Relaxed point defects in Zr3Ir4Si4 (Immm)

Each is one defect in a periodic cell, named by the atoms that it adds and removes. Nearby atoms may have rearranged, and its site needn't be the most stable one. Unless it was free, the lattice is the bulk crystal's, which may come from another functional.

One Zr vacancy (Ir20Si20Zr14), relaxed in r2SCAN:
54
Lattice="6.4689 3.4321 5.869 -6.4689 3.4321 5.869 0 -13.7285 -3.9126" pbc="T T T"
Si 0 -12.433 -1.961
Si 0 -8.144 -1.948
Si -2.855 -10.29 -0.014
Zr 0 -10.298 0.037
Si 2.855 -10.29 -0.014
Zr -1.565 -6.864 0
Zr 1.565 -6.864 0
Zr 0 -3.43 -0.037
Ir -2.254 -8.91 1.921
Ir 2.254 -8.91 1.921
Si 0 -5.585 1.948
Si 0 -8.215 2.008
Si -3.632 -6.868 1.955
Si 3.632 -6.868 1.955
Ir -2.228 -4.823 1.959
Ir 2.228 -4.823 1.959
Ir -2.237 -2.047 1.955
Ir 2.237 -2.047 1.955
Si 0 -1.295 1.961
Ir -4.232 -8.25 3.914
Ir 4.232 -8.25 3.914
Zr -1.57 -6.9 3.908
Zr 1.57 -6.9 3.908
Ir -4.241 -5.473 3.91
Ir 4.241 -5.473 3.91
Zr 0 -3.46 3.917
Si -2.837 -3.429 3.914
Si 2.837 -3.429 3.914
Ir -4.215 -1.386 3.948
Ir 4.215 -1.386 3.948
Zr -1.581 0.002 3.889
Zr 1.581 0.002 3.889
Ir -4.234 1.393 3.936
Ir 4.234 1.393 3.936
Ir -2.211 -4.813 5.85
Ir 2.211 -4.813 5.85
Ir -2.235 2.039 5.846
Ir 2.235 2.039 5.846
Si 0 -5.602 5.887
Ir -2.211 -2.052 5.888
Ir 2.211 -2.052 5.888
Si 0 -1.262 5.851
Si -3.614 -0.007 5.883
Si 3.614 -0.007 5.883
Si 0 1.331 5.91
Zr -4.888 3.431 5.893
Zr 4.888 3.431 5.893
Zr 0 -3.404 7.821
Zr -1.57 0.035 7.83
Zr 1.57 0.035 7.83
Si -2.671 3.432 7.825
Si 2.671 3.432 7.825
Si 0 1.351 9.729
Si 0 5.533 9.74

One Ir vacancy (Ir19Si20Zr15), relaxed in r2SCAN:
54
Lattice="6.4689 3.4321 5.869 -6.4689 3.4321 5.869 0 -13.7285 -3.9126" pbc="T T T"
Si -0.003 -12.435 -1.951
Si -0.002 -8.163 -1.956
Si -2.831 -10.265 0.027
Zr 0.021 -10.328 -0.004
Si 2.847 -10.28 0.013
Zr -1.599 -6.903 0.018
Zr 1.578 -6.896 0.016
Zr 0.014 -3.437 0
Si 0.005 -5.595 1.949
Si 0.022 -1.29 1.936
Zr -4.844 -10.218 1.956
Ir 2.246 -8.898 1.951
Si -0.037 -8.222 1.965
Si -3.682 -6.971 1.961
Si 3.643 -6.848 1.96
Ir -2.254 -4.904 1.961
Ir 2.234 -4.82 1.96
Ir -2.205 -2.084 1.959
Ir 2.257 -2.028 1.962
Ir 4.245 -8.258 3.89
Ir -4.247 -8.236 3.937
Zr -1.598 -6.904 3.895
Zr 1.584 -6.892 3.901
Ir -4.243 -5.472 3.898
Si -2.84 -3.43 3.912
Zr -0.015 -3.427 3.856
Si 2.824 -3.407 3.905
Ir -4.238 -1.397 3.912
Zr -1.566 0.001 3.914
Zr 1.589 -0.006 3.92
Ir -4.211 1.393 3.909
Ir 4.253 1.397 3.855
Ir 4.23 -5.459 3.968
Ir 4.255 -1.402 3.959
Si -0.011 -5.577 5.841
Ir -2.221 -4.813 5.846
Ir 2.21 -4.808 5.85
Ir 2.218 -2.051 5.893
Ir -2.241 -2.012 5.877
Si -0.004 -1.297 5.869
Si 3.65 -0.003 5.872
Si -3.627 0.051 5.87
Si -0.008 1.341 5.871
Ir 2.26 2.032 5.869
Ir -2.233 2.189 5.867
Zr 4.914 3.425 5.87
Zr -0.016 -3.436 7.834
Zr -1.569 0.012 7.828
Zr 1.574 0.01 7.821
Si 2.859 3.42 7.823
Si -2.818 3.463 7.798
Zr 0.045 3.392 7.881
Si 0.004 1.281 9.806
Si 0.025 5.575 9.81

One Si vacancy (Ir20Si19Zr15), relaxed in r2SCAN:
54
Lattice="6.4689 3.4321 5.869 -6.4689 3.4321 5.869 0 -13.7285 -3.9126" pbc="T T T"
Ir -0.151 -12.441 -1.951
Si -0.02 -8.162 -1.963
Zr 0.031 -10.282 -0.072
Si -2.856 -10.33 -0.007
Si 2.865 -10.309 -0.004
Zr -1.568 -6.856 -0.002
Zr 1.584 -6.844 -0.003
Zr -0.042 -3.404 0.096
Ir -2.201 -8.906 1.943
Ir 2.212 -8.919 1.929
Si 0 -8.146 1.938
Si -3.598 -6.832 1.939
Ir -2.205 -4.774 1.949
Zr -4.899 -10.229 2.029
Zr 4.859 -10.223 1.997
Si 3.645 -6.895 1.982
Si 0.023 -5.577 1.985
Ir 2.251 -4.819 1.962
Ir -2.305 -1.968 1.955
Ir 2.214 -2.03 1.954
Si -0.038 -1.226 1.969
Zr 1.557 0.088 3.835
Ir -4.118 -8.23 3.905
Zr 1.621 -6.947 3.921
Zr -1.548 -6.849 3.913
Ir 4.239 -5.651 3.921
Ir -4.228 -5.457 3.907
Si 2.842 -3.489 3.916
Si -2.837 -3.416 3.912
Zr 0.001 -3.379 3.9
Ir -4.279 -1.375 3.894
Ir 4.218 -1.42 3.896
Zr -1.623 0.059 3.885
Ir 4.263 1.375 3.95
Ir -4.278 1.379 3.958
Si 0.021 -5.573 5.845
Ir -2.226 -2.032 5.837
Si -0.005 -1.263 5.824
Ir -2.247 2.037 5.839
Ir -2.222 -4.822 5.908
Ir 2.25 -4.813 5.876
Ir 2.219 -2.023 5.852
Si -3.653 -0.028 5.883
Si 3.599 0.003 5.852
Si -0.019 1.295 5.864
Ir 2.196 2.052 5.874
Zr 0.06 -3.41 7.817
Zr -1.579 -0.012 7.819
Zr 1.563 -0.007 7.821
Si -2.802 3.431 7.825
Zr -0.017 3.459 7.822
Si 2.747 3.537 7.827
Si -0.019 1.298 9.783
Si -0.013 5.611 9.844
